Relaxed structures: Pbcn W2C(101) on F-43m ScPdSb(110)

2 cells of W2C(101) on 3 of ScPdSb(110), with [010] along [001]; the film is strained by +4.4% and −4.2% in the plane and +0.0% along its normal. The learned potential PET-MAD placed the film on the substrate, for up to three pairs of terminations. DFT then relaxed up to 6 Å on each side of the interface, with the rest of the substrate held and the rest of the film rigid, and the same atoms of each slab alone.

The interface (28 C, 30 Pd, 30 Sb, 30 Sc and 56 W atoms), relaxed in r2SCAN+rVV10:
174
Lattice="0 6.3279 0 -13.4235 0 0 0 0 48" pbc="T T F"
Sb -11.178 6.231 7.41
Sb -6.704 6.231 7.41
Sb -2.229 6.231 7.41
Pd -13.418 1.503 7.676
Pd -8.944 1.503 7.676
Pd -4.469 1.503 7.676
Sc -11.181 3.106 7.696
Sc -6.707 3.106 7.696
Sc -2.232 3.106 7.696
Sb -13.422 3.171 9.796
Sb -8.948 3.171 9.796
Sb -4.473 3.171 9.796
Pd -11.186 4.744 9.832
Pd -6.712 4.744 9.832
Pd -2.237 4.744 9.832
Sc -13.421 6.318 9.769
Sc -8.946 6.318 9.769
Sc -4.471 6.318 9.769
Sb -11.186 0 12.037
Sb -6.712 0 12.037
Sb -2.237 0 12.037
Pd -8.949 1.582 12.037
Pd -4.475 1.582 12.037
Pd 0 1.582 12.037
Sc -11.186 3.164 12.037
Sc -6.712 3.164 12.037
Sc -2.237 3.164 12.037
Sc -8.949 0 14.275
Sc -4.475 0 14.275
Sc 0 0 14.275
Sb -8.949 3.164 14.275
Sb -4.475 3.164 14.275
Sb 0 3.164 14.275
Pd -11.186 4.746 14.275
Pd -6.712 4.746 14.275
Pd -2.237 4.746 14.275
Sb -11.186 0 16.512
Sb -6.712 0 16.512
Sb -2.237 0 16.512
Pd -8.949 1.582 16.512
Pd -4.475 1.582 16.512
Pd 0 1.582 16.512
Sc -11.186 3.164 16.512
Sc -6.712 3.164 16.512
Sc -2.237 3.164 16.512
Sc -8.949 0 18.749
Sc -4.475 0 18.749
Sc 0 0 18.749
Sb -8.949 3.164 18.749
Sb -4.475 3.164 18.749
Sb 0 3.164 18.749
Pd -11.186 4.746 18.749
Pd -6.712 4.746 18.749
Pd -2.237 4.746 18.749
Sb -11.186 0 20.986
Sb -6.712 0 20.986
Sb -2.237 0 20.986
Pd -8.949 1.582 20.986
Pd -4.475 1.582 20.986
Pd 0 1.582 20.986
Sc -11.186 3.164 20.986
Sc -6.712 3.164 20.986
Sc -2.237 3.164 20.986
Sc -4.484 0.001 23.199
Sb -8.973 3.147 23.219
Sb -13.416 3.171 23.203
Sb -4.477 3.197 23.168
Pd -6.734 4.726 23.183
Pd -2.229 4.778 23.201
Sc -8.985 6.31 23.23
Sc -13.393 0.011 23.275
Pd -11.191 4.755 23.266
Pd -4.485 1.616 25.344
Pd -8.982 1.536 25.432
Pd -0.032 1.608 25.407
Sc -6.743 3.096 25.381
Sc -2.272 3.246 25.368
Sb -6.744 6.294 25.388
Sb -2.258 0.053 25.472
Sc -11.147 3.129 25.487
Sb -11.234 6.274 25.65
Sb -0.086 3.642 27.273
Pd -6.699 4.627 27.517
Sc -4.714 0.187 27.62
Sb -4.381 3.285 27.576
Sb -8.861 3.03 27.742
Sc -8.852 6.311 27.76
Pd -2.347 4.986 27.872
Pd -11.128 4.549 28.016
Sc -1.66 1.329 28.264
C -11.637 1.062 29.606
W -6.447 2.64 29.597
W -12.899 2.64 29.677
W -13.019 5.802 29.688
C -5.118 1.076 29.768
C -1.627 5.854 29.792
C -8.416 5.818 29.899
W -6.461 5.86 29.919
W -10.279 2.582 30.205
W -3.669 2.506 30.253
W -10.341 5.951 30.331
W -3.599 6.006 30.285
W -8.27 1.152 31.335
W -1.543 1.207 31.26
W -1.452 4.37 31.298
W -8.195 4.303 31.404
C -3.474 4.264 31.528
C -6.83 2.686 31.613
C -0.098 2.705 31.604
C -10.211 4.245 31.6
W -12.12 1.108 31.912
W -12.212 4.341 31.867
W -5.476 4.295 31.861
W -5.415 1.147 31.951
W -10.094 2.697 33.06
W -3.335 2.749 33.059
W -10.025 5.795 33.137
W -3.295 5.798 33.079
C -1.961 1.139 33.321
C -8.673 1.128 33.367
C -12.04 5.848 33.372
C -5.312 5.835 33.367
W -0.556 2.701 33.632
W -0.64 5.821 33.628
W -7.269 2.678 33.669
W -7.335 5.814 33.651
W -11.918 1.1 34.806
W -5.207 1.1 34.806
W -11.86 4.269 34.804
W -5.148 4.269 34.804
C -10.534 2.661 35.108
C -3.823 2.661 35.108
C -7.162 4.287 35.107
C -0.451 4.287 35.107
W -9.133 1.107 35.407
W -2.421 1.107 35.407
W -9.183 4.275 35.401
W -2.471 4.275 35.401
W -7.055 2.7 36.554
W -0.343 2.7 36.554
W -6.994 5.847 36.553
W -0.282 5.847 36.553
C -9.021 5.849 36.814
C -2.309 5.849 36.814
C -12.387 1.14 36.881
C -5.676 1.14 36.881
W -11.038 5.855 37.134
W -4.326 5.855 37.134
W -10.993 2.7 37.151
W -4.282 2.7 37.151
W -8.904 1.065 38.306
W -2.192 1.065 38.306
W -8.846 4.354 38.344
W -2.134 4.354 38.344
C -7.529 2.68 38.566
C -0.817 2.68 38.566
C -10.856 4.29 38.628
C -4.144 4.29 38.628
W -12.85 4.269 38.892
W -6.138 4.269 38.892
W -12.8 1.154 38.962
W -6.088 1.154 38.962
W -10.655 2.527 39.847
W -3.943 2.527 39.847
W -10.775 6.001 39.915
W -4.063 6.001 39.915
C -12.73 5.827 40.369
W -7.987 5.752 40.403
C -6.018 5.827 40.369
W -1.275 5.752 40.403
W -8.098 2.661 40.472
W -1.386 2.661 40.472
C -9.354 1.029 40.629
C -2.643 1.029 40.629

The strained slab of Pbcn W2C(101) alone (28 C and 56 W atoms), relaxed in r2SCAN+rVV10:
84
Lattice="0 6.3279 0 -13.4235 0 0 0 0 25.6" pbc="T T F"
C -11.703 1.046 7.172
C -4.991 1.046 7.172
W -12.969 2.638 7.452
W -6.257 2.638 7.452
W -13.097 5.825 7.525
C -8.361 5.844 7.534
W -6.385 5.825 7.525
C -1.649 5.844 7.534
W -10.306 6.017 7.973
W -3.594 6.017 7.973
W -10.412 2.509 8.081
W -3.7 2.509 8.081
W -8.257 1.184 8.966
W -1.546 1.184 8.966
W -8.224 4.322 9.008
W -1.513 4.322 9.008
C -10.225 4.3 9.269
C -3.514 4.3 9.269
C -6.824 2.708 9.351
C -0.112 2.708 9.351
W -12.152 1.075 9.576
W -5.44 1.075 9.576
W -12.227 4.375 9.551
W -5.515 4.375 9.551
W -10.082 2.72 10.764
W -3.371 2.72 10.764
W -10.04 5.84 10.782
W -3.328 5.84 10.782
C -8.69 1.146 11.024
C -1.979 1.146 11.024
C -12.059 5.854 11.074
C -5.347 5.854 11.074
W -7.292 2.701 11.347
W -0.58 2.701 11.347
W -7.373 5.839 11.367
W -0.661 5.839 11.367
W -11.945 1.113 12.502
W -5.234 1.113 12.502
W -11.887 4.282 12.5
W -5.175 4.282 12.5
C -10.561 2.674 12.804
C -3.85 2.674 12.804
C -7.189 4.3 12.803
C -0.478 4.3 12.803
W -9.16 1.119 13.103
W -2.448 1.119 13.103
W -9.21 4.287 13.097
W -2.498 4.287 13.097
W -7.082 2.713 14.25
W -0.37 2.713 14.25
W -7.021 5.86 14.249
W -0.309 5.86 14.249
C -9.048 5.861 14.51
C -2.336 5.861 14.51
C -12.415 1.153 14.577
C -5.703 1.153 14.577
W -11.02 2.712 14.847
W -4.309 2.712 14.847
W -11.065 5.867 14.83
W -4.353 5.867 14.83
W -8.931 1.078 16.002
W -2.219 1.078 16.002
W -8.873 4.366 16.04
W -2.161 4.366 16.04
C -7.556 2.693 16.262
C -0.844 2.693 16.262
C -10.883 4.303 16.324
C -4.171 4.303 16.324
W -12.877 4.282 16.588
W -6.165 4.282 16.588
W -12.827 1.166 16.658
W -6.115 1.166 16.658
W -10.682 2.539 17.543
W -3.97 2.539 17.543
W -10.802 6.013 17.611
W -4.09 6.013 17.611
C -12.757 5.84 18.065
W -8.014 5.764 18.098
C -6.045 5.84 18.065
W -1.302 5.764 18.098
W -8.125 2.673 18.168
W -1.413 2.673 18.168
C -9.381 1.042 18.325
C -2.67 1.042 18.325

The interface (28 C, 30 Pd, 30 Sb, 30 Sc and 56 W atoms), relaxed in r2SCAN+rVV10:
174
Lattice="0 6.3279 0 -13.4235 0 0 0 0 48" pbc="T T F"
Sb -11.178 6.231 7.298
Sb -6.704 6.231 7.298
Sb -2.229 6.231 7.298
Pd -13.418 1.503 7.564
Pd -8.944 1.503 7.564
Pd -4.469 1.503 7.564
Sc -11.181 3.106 7.584
Sc -6.707 3.106 7.584
Sc -2.232 3.106 7.584
Sb -13.422 3.171 9.685
Sb -8.948 3.171 9.685
Sb -4.473 3.171 9.685
Pd -11.186 4.744 9.72
Pd -6.712 4.744 9.72
Pd -2.237 4.744 9.72
Sc -13.421 6.318 9.658
Sc -8.946 6.318 9.658
Sc -4.471 6.318 9.658
Sb -11.186 0 11.925
Sb -6.712 0 11.925
Sb -2.237 0 11.925
Pd -8.949 1.582 11.925
Pd -4.475 1.582 11.925
Pd 0 1.582 11.925
Sc -11.186 3.164 11.925
Sc -6.712 3.164 11.925
Sc -2.237 3.164 11.925
Sc -8.949 0 14.163
Sc -4.475 0 14.163
Sc 0 0 14.163
Sb -8.949 3.164 14.163
Sb -4.475 3.164 14.163
Sb 0 3.164 14.163
Pd -11.186 4.746 14.163
Pd -6.712 4.746 14.163
Pd -2.237 4.746 14.163
Sb -11.186 0 16.4
Sb -6.712 0 16.4
Sb -2.237 0 16.4
Pd -8.949 1.582 16.4
Pd -4.475 1.582 16.4
Pd 0 1.582 16.4
Sc -11.186 3.164 16.4
Sc -6.712 3.164 16.4
Sc -2.237 3.164 16.4
Sc -8.949 0 18.637
Sc -4.475 0 18.637
Sc 0 0 18.637
Sb -8.949 3.164 18.637
Sb -4.475 3.164 18.637
Sb 0 3.164 18.637
Pd -11.186 4.746 18.637
Pd -6.712 4.746 18.637
Pd -2.237 4.746 18.637
Sb -11.186 0 20.874
Sb -6.712 0 20.874
Sb -2.237 0 20.874
Pd -8.949 1.582 20.874
Pd -4.475 1.582 20.874
Pd 0 1.582 20.874
Sc -11.186 3.164 20.874
Sc -6.712 3.164 20.874
Sc -2.237 3.164 20.874
Sc -4.481 0.021 23.146
Sb -4.473 3.171 23.113
Sb -0.009 3.196 23.066
Pd -11.157 4.696 23.051
Pd -6.702 4.735 23.131
Pd -2.256 4.759 23.11
Sc -8.905 6.313 23.105
Sc -0.013 6.306 23.05
Sb -8.922 3.139 23.153
Sb -11.173 0.07 25.138
Pd -0.004 1.579 25.173
Sb -2.239 0.036 25.358
Pd -8.894 1.535 25.378
Pd -4.444 1.645 25.368
Sc -6.672 3.13 25.408
Sc -11.179 3.237 25.413
Sc -2.248 3.223 25.372
Sb -6.682 6.286 25.434
Sc -13.118 6.084 27.263
Sb -0.092 3.101 27.389
Sc -9.487 5.816 27.426
Sb -8.913 2.994 27.629
Pd -6.711 4.717 27.608
Sb -4.311 3.361 27.737
Pd -2.232 5.044 27.693
Sc -4.504 0.319 27.756
Pd -11.2 4.029 28.442
W -7.706 0.872 28.762
W -1.425 1.133 28.963
W -5.945 2.298 29.799
C -1.202 5.506 29.829
C -11.202 0.809 29.902
W -12.653 2.223 29.903
C -7.916 5.468 29.938
C -4.567 0.765 30.031
W -5.903 5.471 30.11
W -12.584 5.594 30.066
W -3.174 2.312 30.342
W -9.805 2.242 30.414
W -9.878 5.632 30.475
W -3.148 5.559 30.464
W -0.938 4.092 31.526
W -7.776 0.807 31.562
W -1.043 0.756 31.599
W -7.673 4.033 31.567
C -9.709 3.926 31.759
C -2.973 3.936 31.759
C -13.078 2.38 31.872
C -6.351 2.372 31.851
W -4.912 0.837 32.139
W -11.707 3.986 32.125
W -4.991 3.967 32.146
W -11.628 0.831 32.167
W -9.577 2.411 33.276
W -2.864 2.43 33.269
W -9.526 5.479 33.291
W -2.818 5.468 33.31
C -8.203 0.805 33.602
C -1.506 0.809 33.619
C -11.542 5.524 33.584
C -4.832 5.53 33.591
W -6.811 2.372 33.894
W -0.105 2.382 33.891
W -6.854 5.502 33.858
W -0.144 5.52 33.86
W -11.439 0.787 35.033
W -4.727 0.787 35.033
W -11.38 3.956 35.031
W -4.668 3.956 35.031
C -10.055 2.347 35.335
C -3.343 2.347 35.335
C -13.394 3.974 35.334
C -6.683 3.974 35.334
W -8.653 0.793 35.634
W -1.941 0.793 35.634
W -8.703 3.961 35.628
W -1.992 3.961 35.628
W -13.292 2.376 36.768
W -6.58 2.376 36.768
W -13.226 5.512 36.78
W -6.514 5.512 36.78
C -11.913 0.822 37.097
C -5.202 0.822 37.097
C -8.535 5.546 37.076
C -1.823 5.546 37.076
W -10.526 2.411 37.371
W -3.814 2.411 37.371
W -10.552 5.552 37.357
W -3.84 5.552 37.357
W -8.376 0.841 38.566
W -1.664 0.841 38.566
W -8.337 4.006 38.578
W -1.625 4.006 38.578
C -10.377 3.962 38.824
C -3.665 3.962 38.824
C -7.042 2.391 38.926
C -0.33 2.391 38.926
W -12.311 0.889 39.145
W -5.599 0.889 39.145
W -12.406 3.935 39.071
W -5.694 3.935 39.071
W -10.143 2.187 40.033
W -3.431 2.187 40.033
W -10.355 5.593 40.124
W -3.643 5.593 40.124
W -7.552 5.626 40.517
W -0.84 5.626 40.517
C -12.283 5.473 40.58
C -5.571 5.473 40.58
C -8.979 0.711 40.739
C -2.268 0.711 40.739

The strained slab of Pbcn W2C(101) alone (28 C and 56 W atoms), relaxed in r2SCAN+rVV10:
84
Lattice="0 6.3279 0 -13.4235 0 0 0 0 25.6" pbc="T T F"
W -7.985 1.037 6.954
W -1.274 1.037 6.954
C -11.117 0.748 7.59
C -4.405 0.748 7.59
W -12.56 2.188 7.796
W -5.848 2.188 7.796
C -7.891 5.505 7.82
C -1.179 5.505 7.82
W -12.539 5.584 7.933
W -5.827 5.584 7.933
W -9.827 2.18 8.452
W -3.116 2.18 8.452
W -9.854 5.644 8.457
W -3.143 5.644 8.457
W -7.667 4.038 9.373
W -0.955 4.039 9.373
W -7.704 0.802 9.489
W -0.992 0.802 9.489
C -9.686 3.929 9.724
C -2.974 3.929 9.724
C -13.016 2.403 9.755
C -6.304 2.403 9.755
W -11.713 4.063 9.977
W -5.001 4.063 9.976
W -11.63 0.787 10.063
W -4.918 0.787 10.063
W -9.558 2.391 11.206
W -2.846 2.39 11.206
W -9.514 5.486 11.217
W -2.803 5.486 11.217
C -8.182 0.81 11.539
C -1.47 0.81 11.539
C -11.534 5.514 11.509
C -4.822 5.514 11.509
W -6.792 2.401 11.784
W -0.08 2.4 11.784
W -6.85 5.489 11.793
W -0.138 5.489 11.793
W -11.419 0.773 12.954
W -4.707 0.773 12.954
W -11.361 3.942 12.951
W -4.649 3.942 12.951
C -10.035 2.334 13.256
C -3.323 2.334 13.256
C -13.374 3.96 13.254
C -6.663 3.96 13.254
W -8.684 3.948 13.549
W -1.972 3.948 13.549
W -8.633 0.78 13.554
W -1.922 0.78 13.554
W -13.272 2.362 14.688
W -6.56 2.362 14.688
W -13.206 5.499 14.701
W -6.495 5.499 14.701
C -11.893 0.808 15.018
C -5.182 0.808 15.018
C -8.515 5.532 14.996
C -1.804 5.532 14.996
W -10.506 2.397 15.291
W -3.795 2.397 15.291
W -10.532 5.539 15.277
W -3.82 5.539 15.277
W -8.356 0.827 16.486
W -1.645 0.827 16.486
W -8.317 3.993 16.498
W -1.606 3.993 16.498
C -10.357 3.949 16.744
C -3.645 3.949 16.744
C -7.022 2.378 16.847
C -0.31 2.378 16.847
W -12.386 3.922 16.991
W -5.674 3.922 16.991
W -12.291 0.875 17.065
W -5.579 0.875 17.065
W -10.123 2.173 17.954
W -3.412 2.173 17.954
W -10.335 5.579 18.044
W -3.624 5.579 18.044
W -7.532 5.613 18.437
W -0.82 5.613 18.437
C -12.263 5.46 18.5
C -5.551 5.46 18.5
C -8.96 0.698 18.659
C -2.248 0.698 18.659

The interface (28 C, 30 Pd, 30 Sb, 30 Sc and 56 W atoms), relaxed in r2SCAN+rVV10:
174
Lattice="0 6.3279 0 -13.4235 0 0 0 0 48" pbc="T T F"
Sb -11.178 6.231 7.138
Sb -6.704 6.231 7.138
Sb -2.229 6.231 7.138
Pd -13.418 1.503 7.404
Pd -8.944 1.503 7.404
Pd -4.469 1.503 7.404
Sc -11.181 3.106 7.423
Sc -6.707 3.106 7.423
Sc -2.232 3.106 7.423
Sb -13.422 3.171 9.524
Sb -8.948 3.171 9.524
Sb -4.473 3.171 9.524
Sc -13.421 6.318 9.497
Sc -8.946 6.318 9.497
Sc -4.471 6.318 9.497
Pd -11.186 4.744 9.56
Pd -6.712 4.744 9.56
Pd -2.237 4.744 9.56
Sb -11.186 0 11.765
Sb -6.712 0 11.765
Sb -2.237 0 11.765
Pd -8.949 1.582 11.765
Pd -4.475 1.582 11.765
Pd 0 1.582 11.765
Sc -11.186 3.164 11.765
Sc -6.712 3.164 11.765
Sc -2.237 3.164 11.765
Sc -8.949 0 14.002
Sc -4.475 0 14.002
Sc 0 0 14.002
Sb -8.949 3.164 14.002
Sb -4.475 3.164 14.002
Sb 0 3.164 14.002
Pd -11.186 4.746 14.002
Pd -6.712 4.746 14.002
Pd -2.237 4.746 14.002
Sb -11.186 0 16.24
Sb -6.712 0 16.24
Sb -2.237 0 16.24
Pd -8.949 1.582 16.24
Pd -4.475 1.582 16.24
Pd 0 1.582 16.24
Sc -11.186 3.164 16.24
Sc -6.712 3.164 16.24
Sc -2.237 3.164 16.24
Sc -8.949 0 18.477
Sc -4.475 0 18.477
Sc 0 0 18.477
Sb -8.949 3.164 18.477
Sb -4.475 3.164 18.477
Sb 0 3.164 18.477
Pd -11.186 4.746 18.477
Pd -6.712 4.746 18.477
Pd -2.237 4.746 18.477
Sb -11.186 0 20.714
Sb -6.712 0 20.714
Sb -2.237 0 20.714
Pd -8.949 1.582 20.714
Pd -4.475 1.582 20.714
Pd 0 1.582 20.714
Sc -11.186 3.164 20.714
Sc -6.712 3.164 20.714
Sc -2.237 3.164 20.714
Sb -4.471 3.158 22.923
Pd -6.714 4.724 22.932
Pd -2.217 4.744 22.904
Sc -4.469 6.298 22.919
Sc -13.414 0.015 22.959
Sb -13.388 3.169 22.969
Sb -8.961 3.165 22.963
Pd -11.179 4.731 22.953
Sc -8.939 6.325 22.952
Sb -11.186 0.015 25.14
Sb -2.184 0.025 25.132
Pd -4.478 1.526 25.097
Sc -2.235 3.171 25.091
Pd -13.375 1.626 25.216
Pd -8.92 1.592 25.156
Sc -6.664 3.118 25.187
Sb -6.707 6.266 25.178
Sc -11.15 3.246 25.444
Sc -9.09 5.939 27.183
Sb -4.276 3.069 27.339
Pd -2.159 4.823 27.279
Sc -4.501 6.2 27.344
Pd -6.567 4.613 27.379
Sb -0.247 3.009 27.534
Sc -13.012 6.229 27.526
Sb -8.887 2.843 27.591
Pd -11.33 3.953 28.392
C -2.461 6.14 29.046
C -5.796 1.276 29.343
C -9.192 6.013 29.317
C -12.515 1.201 29.363
W -10.543 1.228 29.352
W -3.816 1.338 29.525
W -7.744 1.238 29.768
W -1.049 1.258 29.815
W -7.837 4.617 29.766
W -1.132 4.594 29.772
W -12.34 2.839 30.824
W -12.44 5.857 30.783
W -5.73 5.901 30.779
W -5.657 2.867 30.894
C -4.297 4.434 31.044
C -7.702 2.89 31.051
C -0.943 2.885 31.113
C -10.989 4.418 31.067
W -2.876 5.917 31.34
W -9.707 2.805 31.384
W -2.956 2.889 31.434
W -9.629 5.97 31.404
W -7.475 1.301 32.557
W -0.767 1.28 32.576
W -7.536 4.395 32.558
W -0.796 4.392 32.594
C -9.498 1.28 32.85
C -2.787 1.27 32.848
C -12.834 5.994 32.829
C -6.123 6.014 32.822
W -11.518 1.321 33.128
W -4.801 1.36 33.102
W -11.449 4.446 33.172
W -4.744 4.463 33.166
W -9.313 2.821 34.327
W -2.607 2.821 34.335
W -9.376 6.019 34.301
W -2.669 6.017 34.284
C -11.331 2.833 34.6
C -4.62 2.833 34.6
C -7.992 4.46 34.602
C -1.28 4.46 34.602
W -13.352 2.846 34.895
W -6.641 2.846 34.895
W -13.302 6.014 34.9
W -6.59 6.014 34.9
W -11.169 1.277 36.054
W -4.457 1.277 36.054
W -11.229 4.413 36.053
W -4.518 4.413 36.053
C -13.193 1.272 36.33
C -6.481 1.272 36.33
C -9.827 5.982 36.312
C -3.115 5.982 36.312
W -8.498 1.29 36.637
W -1.786 1.29 36.637
W -8.451 4.415 36.661
W -1.739 4.415 36.661
W -13.036 2.77 37.848
W -6.324 2.77 37.848
W -13.088 6.006 37.771
W -6.376 6.006 37.771
C -11.703 4.4 38.085
C -4.991 4.4 38.085
C -8.348 2.879 38.166
C -1.636 2.879 38.166
W -10.317 6.018 38.348
W -3.605 6.018 38.348
W -10.359 2.75 38.43
W -3.648 2.75 38.43
W -8.178 1.142 39.394
W -1.466 1.142 39.394
W -8.238 4.617 39.474
W -1.526 4.617 39.474
W -12.18 1.29 39.947
W -5.468 1.29 39.947
C -10.135 1.326 39.994
C -3.423 1.326 39.994
C -6.81 6.021 40.035
C -0.098 6.021 40.035
W -12.114 4.551 40.054
W -5.402 4.551 40.054
W -10.061 5.832 40.911
W -3.349 5.832 40.911

The strained slab of Pbcn W2C(101) alone (28 C and 56 W atoms), relaxed in r2SCAN+rVV10:
84
Lattice="0 6.3279 0 -13.4235 0 0 0 0 25.6" pbc="T T F"
C -9.08 6.086 6.884
C -2.368 6.086 6.884
C -12.449 1.308 7.146
C -5.737 1.308 7.146
W -10.463 1.208 7.177
W -3.751 1.208 7.177
W -7.691 1.215 7.565
W -0.979 1.215 7.565
W -7.874 4.654 7.643
W -1.162 4.654 7.643
W -12.348 2.87 8.601
W -5.637 2.87 8.601
W -12.429 5.911 8.57
W -5.717 5.911 8.57
C -7.671 2.855 8.823
C -0.959 2.855 8.823
C -10.995 4.433 8.792
C -4.284 4.433 8.792
W -9.681 2.828 9.101
W -2.97 2.828 9.101
W -9.64 5.993 9.071
W -2.929 5.993 9.071
W -7.473 1.31 10.324
W -0.761 1.31 10.324
W -7.492 4.368 10.327
W -0.78 4.369 10.327
C -9.493 1.281 10.595
C -2.782 1.281 10.595
C -12.836 6 10.584
C -6.124 6 10.584
W -11.507 1.326 10.885
W -4.795 1.326 10.885
W -11.435 4.448 10.915
W -4.723 4.448 10.915
W -9.376 6.003 12.038
W -2.664 6.003 12.038
W -9.308 2.826 12.081
W -2.596 2.826 12.081
C -11.322 2.832 12.351
C -4.61 2.832 12.351
C -7.982 4.459 12.352
C -1.27 4.459 12.352
W -13.343 2.845 12.645
W -6.631 2.845 12.645
W -13.292 6.013 12.65
W -6.58 6.013 12.65
W -11.159 1.276 13.804
W -4.448 1.276 13.804
W -11.22 4.412 13.803
W -4.508 4.412 13.803
C -13.183 1.271 14.08
C -6.471 1.271 14.08
C -9.817 5.981 14.062
C -3.105 5.981 14.062
W -8.488 1.289 14.387
W -1.776 1.289 14.387
W -8.441 4.414 14.411
W -1.729 4.414 14.411
W -13.078 6.005 15.521
W -6.366 6.005 15.521
W -13.026 2.769 15.598
W -6.314 2.769 15.598
C -11.693 4.399 15.835
C -4.981 4.399 15.835
C -8.338 2.878 15.916
C -1.627 2.878 15.916
W -10.307 6.017 16.098
W -3.595 6.017 16.098
W -10.35 2.749 16.18
W -3.638 2.749 16.18
W -8.168 1.141 17.144
W -1.456 1.141 17.144
W -8.229 4.617 17.224
W -1.517 4.617 17.224
W -12.17 1.289 17.697
C -10.125 1.325 17.744
W -5.458 1.289 17.697
C -3.414 1.325 17.744
W -12.104 4.55 17.804
W -5.392 4.55 17.804
C -6.8 6.02 17.785
C -0.089 6.02 17.785
W -10.051 5.831 18.661
W -3.34 5.831 18.661
